Relaxed surfaces of La3Sc (Pm-3m)

Miller indices refer to the conventional cell with roughly a = 5.1 Å. A slab's termination, or an adsorbate's site, needn't be the most stable one. Unless it was free, the lattice is the bulk crystal's, which may come from another functional.

A (111) slab (15 La and 5 Sc atoms), relaxed in r2SCAN+rVV10:
20
Lattice="7.2021 0 0 3.601 6.2372 0 0 0 27.401" pbc="T T F"
La 5.443 3.142 7.833
La 8.961 3.142 7.833
La 7.202 6.189 7.833
Sc 0 0 8.094
La 1.792 1.035 10.724
La 5.41 1.035 10.724
La 3.601 4.168 10.724
Sc 7.202 4.158 10.676
Sc 3.601 2.079 13.7
La 7.202 2.079 13.7
La 5.402 5.198 13.7
La 9.003 5.198 13.7
Sc 0 0 16.725
La 5.41 3.123 16.677
La 8.994 3.123 16.677
La 7.202 6.228 16.677
Sc 7.202 4.158 19.307
La 1.759 1.016 19.568
La 5.443 1.016 19.568
La 3.601 4.206 19.568

A (100) slab (9 La and 3 Sc atoms), relaxed in r2SCAN+rVV10 with the first 4 atoms held:
12
Lattice="5.0926 0 0 0 5.0926 0 0 0 28.3716" pbc="T T F"
La 2.546 0 12.913
La 0 2.546 12.913
Sc 0 0 15.459
La 2.546 2.546 15.459
La 2.546 0 7.854
La 0 2.546 7.854
Sc 0 0 10.305
La 2.546 2.546 10.351
La 2.546 0 18.002
La 0 2.546 18.002
Sc 0 0 20.247
La 2.546 2.546 20.462

A (110) slab (24 La and 8 Sc atoms), relaxed in r2SCAN+rVV10:
32
Lattice="7.2021 0 0 0 10.1853 0 0 0 30.0442" pbc="T T F"
La 3.601 0 8.084
Sc 0 0 8.224
La 1.84 2.682 9.529
La 5.362 2.682 9.529
La 1.84 7.504 9.529
La 5.362 7.504 9.529
La 0 0 11.294
Sc 3.601 0 11.308
Sc 3.601 5.093 11.532
La 0 5.093 11.626
La 1.815 2.531 13.205
La 5.387 2.531 13.205
La 1.815 7.654 13.205
La 5.387 7.654 13.205
Sc 0 0 14.987
La 3.601 5.093 14.988
La 3.601 0 15.056
Sc 0 5.093 15.057
La 1.815 2.562 16.84
La 5.387 2.562 16.84
La 1.815 7.624 16.84
La 5.387 7.624 16.84
La 0 0 18.418
Sc 3.601 0 18.512
Sc 3.601 5.093 18.737
La 0 5.093 18.751
La 1.84 2.411 20.515
La 5.362 2.411 20.515
La 1.84 7.774 20.515
La 5.362 7.774 20.515
Sc 0 5.093 21.82
La 3.601 5.093 21.96

A (221) slab (42 La and 14 Sc atoms), relaxed in r2SCAN+rVV10:
56
Lattice="7.2021 0 0 0 21.6062 0 0 0 27.5228" pbc="T T F"
La 1.813 2.092 8.04
La 5.389 2.092 8.04
La 0 20.483 8.398
Sc 3.601 20.625 8.793
La 3.601 9.847 8.927
Sc 0 9.894 9.144
La 1.765 17.374 9.358
La 5.437 17.374 9.358
La 1.856 6.75 9.463
La 5.346 6.75 9.463
La 3.601 14.07 10.092
Sc 0 14.157 10.326
Sc 3.601 3.731 10.511
La 0 3.813 10.613
La 1.794 0.703 11.079
La 5.408 0.703 11.079
La 1.87 11.303 11.53
La 5.332 11.303 11.53
Sc 0 19.185 11.759
La 3.601 19.24 11.854
La 0 8.374 12.081
Sc 3.601 8.369 12.114
La 1.797 16.121 12.593
La 5.405 16.121 12.593
La 1.836 5.46 13.031
La 5.366 5.46 13.031
Sc 0 2.401 13.761
La 3.601 2.401 13.761
La 0 13.204 13.761
Sc 3.601 13.204 13.761
La 1.836 20.947 14.492
La 5.366 20.947 14.492
La 1.797 10.287 14.93
La 5.405 10.287 14.93
La 0 18.033 15.442
Sc 3.601 18.039 15.409
La 3.601 7.167 15.668
Sc 0 7.223 15.764
La 1.87 15.105 15.993
La 5.332 15.105 15.993
La 1.794 4.099 16.444
La 5.408 4.099 16.444
La 0 0.988 16.91
Sc 3.601 1.07 17.012
Sc 0 12.251 17.197
La 3.601 12.337 17.43
La 1.856 19.658 18.06
La 5.346 19.658 18.06
La 1.765 9.034 18.165
La 5.437 9.034 18.165
Sc 0 16.514 18.379
La 3.601 16.56 18.596
Sc 3.601 5.783 18.73
La 0 5.924 19.125
La 1.813 2.709 19.483
La 5.389 2.709 19.483

A (311) slab (21 La and 7 Sc atoms), relaxed in r2SCAN+rVV10 with the first 16 atoms held:
28
Lattice="7.2021 0 0 3.601 11.9433 0 0 0 26.3884" pbc="T T F"
La 1.801 4.886 10.891
La 5.402 4.886 10.891
La 3.601 10.858 10.891
Sc 7.202 10.858 10.891
La 1.801 1.629 12.426
La 5.402 1.629 12.426
Sc 3.601 7.6 12.426
La 7.202 7.6 12.426
La 3.601 4.343 13.962
Sc 7.202 4.343 13.962
La 5.402 10.315 13.962
La 9.003 10.315 13.962
Sc 3.601 1.086 15.497
La 7.202 1.086 15.497
La 5.402 7.057 15.497
La 9.003 7.057 15.497
La 5.446 11.458 8.051
La 8.958 11.458 8.051
La 3.601 2.252 9.189
La 5.418 8.188 9.373
La 8.986 8.188 9.373
Sc 7.202 2.028 9.607
Sc 3.601 9.591 16.787
La 1.784 3.774 17.052
La 5.418 3.774 17.052
La 7.202 9.79 17.06
Sc 7.202 6.495 18.137
La 3.601 6.53 18.426

A (221) slab (21 La and 7 Sc atoms), relaxed in r2SCAN+rVV10 with the first 12 atoms held:
28
Lattice="7.2021 0 0 3.601 10.8031 0 0 0 26.6741" pbc="T T F"
La 1.801 0.6 11.215
La 5.402 0.6 11.215
Sc 3.601 8.402 12.064
La 7.202 8.402 12.064
La 1.801 5.402 12.913
La 5.402 5.402 12.913
La 3.601 2.401 13.761
Sc 7.202 2.401 13.761
La 5.402 10.203 14.61
La 9.003 10.203 14.61
La 3.601 7.202 15.459
Sc 7.202 7.202 15.459
La 1.814 1.942 8.046
La 5.388 1.942 8.046
La 3.601 9.595 8.612
Sc 7.202 9.752 8.893
La 5.328 6.496 9.386
La 9.076 6.496 9.386
Sc 3.601 3.576 10.487
La 7.202 3.697 10.518
La 1.754 4.194 16.173
La 5.448 4.194 16.173
Sc 3.601 1.152 17.008
La 7.202 1.276 17.256
La 5.433 8.896 18.01
La 8.972 8.896 18.01
Sc 3.601 5.936 18.443
La 7.202 5.814 18.656

A (211) slab (21 La and 7 Sc atoms), relaxed in r2SCAN+rVV10 with the first 12 atoms held:
28
Lattice="7.2021 0 0 0 8.8207 0 0 0 29.1539" pbc="T T F"
La 1.801 2.94 11.978
La 5.402 2.94 11.978
Sc 0 5.88 13.018
La 3.601 5.88 13.018
La 1.801 0 14.057
La 5.402 0 14.057
La 0 2.94 15.097
Sc 3.601 2.94 15.097
La 1.801 5.88 16.136
La 5.402 5.88 16.136
Sc 0 0 17.176
La 3.601 0 17.176
La 1.815 0.016 7.985
La 5.387 0.016 7.985
La 3.601 2.887 8.685
Sc 0 2.785 9.09
La 1.818 5.845 9.958
La 5.384 5.845 9.958
Sc 3.601 0.002 10.905
La 0 8.78 10.921
La 1.796 2.901 18.207
La 5.406 2.901 18.207
La 0 5.801 19.148
Sc 3.601 5.83 19.064
La 1.778 8.8 20.302
La 5.424 8.8 20.302
Sc 0 2.816 20.944
La 3.601 3.07 21.179
